Relaxed surfaces of GdBe2Ge2 (I4/mmm)

Miller indices refer to the conventional cell with roughly a = 3.8 Å, c = 10.4 Å. A slab's termination, or an adsorbate's site, needn't be the most stable one. Unless it was free, the lattice is the bulk crystal's, which may come from another functional.

A (103) slab (20 Be, 10 Gd and 20 Ge atoms), relaxed in r2SCAN with the first 14 atoms held:
50
Lattice="3.9295 0 0 0 15.6425 0 0 0 27.0031" pbc="T T F"
Be 1.965 5.069 11.564
Be 0 12.89 11.564
Be 0 3.588 12.856
Be 1.965 11.409 12.856
Ge 0 1.279 13.197
Ge 1.965 9.1 13.197
Gd 0 6.758 13.502
Gd 1.965 14.58 13.502
Ge 1.965 4.417 13.806
Ge 0 12.238 13.806
Be 1.965 2.108 14.147
Be 0 9.929 14.147
Be 0 0.627 15.439
Be 1.965 8.448 15.439
Ge 0 7.18 7.926
Ge 1.965 15.001 7.926
Be 1.965 1.58 8.11
Be 0 9.402 8.11
Ge 0 2.694 8.395
Ge 1.965 10.515 8.395
Gd 1.965 5.018 8.508
Gd 0 12.839 8.508
Be 0 0.347 8.896
Be 1.965 8.168 8.896
Be 0 6.528 10.274
Be 1.965 14.35 10.274
Ge 0 4.177 10.578
Ge 1.965 11.998 10.578
Gd 1.965 1.905 11.009
Gd 0 9.726 11.009
Ge 1.965 7.379 11.159
Ge 0 15.2 11.159
Ge 1.965 6.138 15.845
Ge 0 13.96 15.845
Gd 0 3.791 15.994
Gd 1.965 11.612 15.994
Ge 1.965 1.519 16.425
Ge 0 9.34 16.425
Be 0 6.989 16.729
Be 1.965 14.81 16.729
Be 1.965 5.349 18.108
Be 0 13.17 18.108
Gd 0 0.678 18.496
Gd 1.965 8.499 18.496
Ge 1.965 3.002 18.608
Ge 0 10.823 18.608
Be 0 4.115 18.893
Be 1.965 11.937 18.893
Ge 0 6.337 19.077
Ge 1.965 14.158 19.077

A (104) slab (20 Be, 10 Gd and 20 Ge atoms, net moment 0.1 μB), relaxed in r2SCAN with the first 15 atoms held:
50
Lattice="3.9295 0 0 0 18.7823 0 0 0 26.1356" pbc="T T F"
Be 0 3.051 11.992
Ge 0 5.386 11.972
Gd 1.965 7.747 11.992
Ge 0 10.108 12.012
Be 0 12.443 11.992
Ge 1.965 13.133 13.048
Be 1.965 1.407 13.068
Be 1.965 10.798 13.068
Gd 0 15.494 13.068
Ge 1.965 17.855 13.088
Ge 0 2.098 14.123
Gd 1.965 4.459 14.143
Be 0 9.154 14.143
Be 0 18.545 14.143
Ge 0 6.82 14.164
Ge 0 16.814 8.112
Be 0 0.258 8.152
Ge 1.965 1.44 8.437
Ge 1.965 5.748 8.693
Be 1.965 17.973 8.691
Gd 0 3.572 8.959
Be 1.965 7.908 9.137
Ge 0 8.92 9.618
Be 0 6.523 9.837
Ge 0 13.294 9.791
Gd 1.965 11.154 10.022
Be 0 15.511 9.973
Ge 1.965 16.584 10.674
Be 1.965 14.139 10.84
Ge 1.965 2.387 10.915
Be 1.965 4.781 10.915
Gd 0 0.039 10.954
Gd 0 12.172 15.149
Be 1.965 7.462 15.224
Ge 1.965 9.857 15.215
Be 1.965 16.865 15.234
Ge 1.965 14.509 15.339
Gd 1.965 1.093 16.096
Be 0 15.298 16.231
Be 0 5.745 16.317
Ge 0 3.326 16.534
Ge 0 17.675 16.468
Be 1.965 4.366 16.997
Gd 0 8.756 17.18
Ge 1.965 6.536 17.466
Be 1.965 13.32 17.47
Ge 1.965 10.96 17.67
Be 0 12 18.057
Gd 1.965 16.267 18.146
Ge 0 14.204 18.478

A (116) slab (32 Be, 16 Gd and 32 Ge atoms), relaxed in r2SCAN with the first 36 atoms held:
80
Lattice="5.5572 0 0 0 19.5872 0 0 0 26.2782" pbc="T T F"
Gd 0 0.334 10.951
Be 1.389 5.231 10.951
Be 4.168 5.231 10.951
Gd 0 10.127 10.951
Be 1.389 15.024 10.951
Be 4.168 15.024 10.951
Ge 0 7.075 11.295
Ge 0 16.869 11.295
Ge 2.779 1.021 12.066
Ge 2.779 10.815 12.066
Be 1.389 2.866 12.41
Be 4.168 2.866 12.41
Gd 2.779 7.762 12.41
Be 1.389 12.659 12.41
Be 4.168 12.659 12.41
Gd 2.779 17.556 12.41
Ge 2.779 4.71 12.754
Ge 2.779 14.504 12.754
Ge 0 8.45 13.524
Ge 0 18.243 13.524
Be 1.389 0.501 13.868
Be 4.168 0.501 13.868
Gd 0 5.397 13.868
Be 1.389 10.294 13.868
Be 4.168 10.294 13.868
Gd 0 15.191 13.868
Ge 0 2.345 14.213
Ge 0 12.139 14.213
Ge 2.779 6.085 14.983
Ge 2.779 15.878 14.983
Gd 2.779 3.032 15.327
Be 1.389 7.929 15.327
Be 4.168 7.929 15.327
Gd 2.779 12.826 15.327
Be 1.389 17.723 15.327
Be 4.168 17.723 15.327
Ge 0 8.195 7.713
Ge 0 17.989 7.713
Ge 0 2.276 8.195
Ge 0 12.069 8.195
Be 1.123 0.26 8.297
Be 4.434 0.26 8.297
Gd 0 5.311 8.286
Be 1.123 10.054 8.297
Be 4.434 10.054 8.297
Gd 0 15.105 8.286
Ge 2.779 5.725 9.058
Ge 2.779 15.519 9.058
Gd 2.779 2.729 9.532
Be 1.484 7.653 9.499
Be 4.073 7.653 9.499
Gd 2.779 12.522 9.532
Be 1.484 17.447 9.499
Be 4.073 17.447 9.499
Ge 2.779 9.567 9.776
Ge 2.779 19.36 9.776
Ge 0 3.354 10.578
Ge 0 13.147 10.578
Ge 2.779 0.013 15.7
Ge 2.779 9.806 15.7
Ge 0 3.593 16.502
Ge 0 13.387 16.502
Gd 0 0.638 16.747
Gd 0 10.431 16.747
Be 1.294 5.507 16.779
Be 4.263 5.507 16.779
Be 1.294 15.3 16.779
Be 4.263 15.3 16.779
Ge 0 7.435 17.22
Ge 0 17.228 17.22
Be 1.656 3.106 17.981
Be 3.901 3.106 17.981
Gd 2.779 7.849 17.992
Be 1.656 12.899 17.981
Be 3.901 12.899 17.981
Gd 2.779 17.642 17.992
Ge 2.779 1.091 18.084
Ge 2.779 10.884 18.084
Ge 2.779 4.965 18.565
Ge 2.779 14.758 18.565

A (105) slab (24 Be, 12 Gd and 24 Ge atoms), relaxed in r2SCAN with the first 22 atoms held:
60
Lattice="3.9295 0 0 0 22.1753 0 0 0 26.3119" pbc="T T F"
Gd 0 4.767 11.334
Gd 1.965 15.855 11.334
Ge 1.965 7.115 11.583
Ge 0 18.203 11.583
Be 1.965 9.441 11.789
Be 0 20.529 11.789
Be 0 7.7 12.7
Be 1.965 18.788 12.7
Ge 0 10.026 12.907
Ge 1.965 21.113 12.907
Gd 0 1.286 13.156
Gd 1.965 12.374 13.156
Ge 1.965 3.634 13.405
Ge 0 14.721 13.405
Be 1.965 5.959 13.611
Be 0 17.047 13.611
Be 0 4.219 14.522
Be 1.965 15.306 14.522
Ge 0 6.544 14.729
Ge 1.965 17.632 14.729
Gd 1.965 8.892 14.978
Gd 0 19.98 14.978
Ge 0 3.105 7.887
Gd 1.965 1.022 8.043
Ge 1.965 14.128 8.313
Be 0 5.262 8.481
Be 1.965 16.335 8.592
Be 1.965 3.879 8.96
Ge 1.965 6.228 9.012
Be 0 15.196 9.016
Ge 0 17.469 9.021
Ge 0 21.683 9.601
Gd 0 8.361 9.71
Ge 1.965 10.51 9.688
Gd 1.965 19.508 9.762
Be 0 1.826 10.032
Be 1.965 12.7 10.084
Be 0 11.243 10.816
Be 1.965 0.182 10.894
Ge 0 13.674 10.901
Ge 1.965 2.507 11
Ge 0 11.152 15.312
Be 0 13.478 15.418
Ge 1.965 22.161 15.41
Be 1.965 2.416 15.496
Be 0 0.959 16.228
Be 1.965 11.833 16.28
Ge 0 3.149 16.624
Gd 1.965 5.298 16.601
Gd 0 16.327 16.55
Ge 1.965 14.152 16.711
Ge 0 7.432 17.3
Ge 1.965 18.366 17.291
Be 1.965 20.64 17.295
Be 0 9.781 17.352
Be 0 19.5 17.72
Be 1.965 8.398 17.831
Ge 0 21.706 18
Gd 0 12.638 18.269
Ge 1.965 10.555 18.425
